Relaxed surfaces of TlNa (Fd-3m)

Miller indices refer to the conventional cell with roughly a = 7.5 Å. A slab's termination, or an adsorbate's site, needn't be the most stable one. Unless it was free, the lattice is the bulk crystal's, which may come from another functional.

A (111) slab (8 Na and 8 Tl atoms), relaxed in r2SCAN:
16
Lattice="5.2952 0 0 -2.6476 4.5858 0 0 0 31.0333" pbc="T T F"
Na 0 3.057 7.234
Tl 2.648 1.529 8.42
Tl 0 0 9.411
Na 0 3.057 10.54
Na 2.648 1.529 11.696
Tl 0 0 12.788
Tl 0 3.057 13.85
Na 2.648 1.529 14.959
Na 0 0 16.075
Tl 0 3.057 17.183
Tl 2.648 1.529 18.245
Na 0 0 19.337
Na 0 3.057 20.493
Tl 2.648 1.529 21.623
Tl 0 0 22.613
Na 0 3.057 23.799

A (110) slab (12 Na and 12 Tl atoms), relaxed in r2SCAN:
24
Lattice="5.2952 0 0 0 7.4886 0 0 0 28.0581" pbc="T T F"
Na 0 3.527 6.921
Na 2.648 5.834 6.921
Tl 0 0.033 7.429
Tl 2.648 1.839 7.429
Na 0 1.941 9.986
Tl 2.648 3.775 9.957
Tl 0 5.585 9.957
Na 2.648 7.42 9.986
Tl 2.648 1.877 12.684
Na 0 3.75 12.687
Na 2.648 5.611 12.687
Tl 0 7.484 12.684
Na 2.648 0.006 15.371
Na 0 1.866 15.371
Tl 2.648 3.739 15.374
Tl 0 5.621 15.374
Tl 0 0.031 18.102
Tl 2.648 1.841 18.102
Na 0 3.675 18.072
Na 2.648 5.685 18.072
Tl 2.648 3.778 20.629
Tl 0 5.583 20.629
Na 0 2.089 21.138
Na 2.648 7.271 21.138

A (331) slab (14 Na and 14 Tl atoms), relaxed in r2SCAN with the first 10 atoms held:
28
Lattice="5.2952 0 0 2.6476 11.5407 0 0 0 26.4165" pbc="T T F"
Tl 2.648 10.326 11.276
Tl 5.295 8.504 11.705
Na 2.648 6.681 12.135
Na 5.295 4.859 12.564
Tl 2.648 3.037 12.994
Tl 5.295 1.215 13.423
Na 5.295 10.933 13.853
Na 2.648 9.111 14.282
Tl 5.295 7.289 14.712
Tl 2.648 5.467 15.141
Na 5.301 3.712 7.377
Tl 2.653 1.786 7.945
Na 5.299 9.845 8.214
Tl 5.3 0.078 8.335
Na 2.649 7.752 8.876
Tl 5.296 6.159 9.572
Tl 2.65 4.345 9.859
Na 5.298 2.512 10.431
Na 2.649 0.539 10.862
Na 5.294 3.713 15.554
Na 2.645 1.74 15.986
Tl 2.645 11.448 16.557
Tl 5.294 9.633 16.844
Na 2.646 8.041 17.54
Tl 2.643 4.174 18.082
Na 5.292 5.947 18.203
Tl 5.29 2.466 18.472
Na 2.641 0.54 19.039

A (100) slab (8 Na and 8 Tl atoms), relaxed in r2SCAN:
16
Lattice="5.2952 0 0 0 5.2952 0 0 0 27.9251" pbc="T T F"
Na 2.648 0 6.978
Tl 0 2.648 7.346
Na 0 0 9.199
Tl 2.648 2.648 9.19
Tl 2.648 0 11.12
Na 0 2.648 11.086
Tl 0 0 13.023
Na 2.648 2.648 13.001
Na 2.648 0 14.924
Tl 0 2.648 14.902
Na 0 0 16.839
Tl 2.648 2.648 16.805
Tl 2.648 0 18.735
Na 0 2.648 18.726
Tl 0 0 20.579
Na 2.648 2.648 20.947
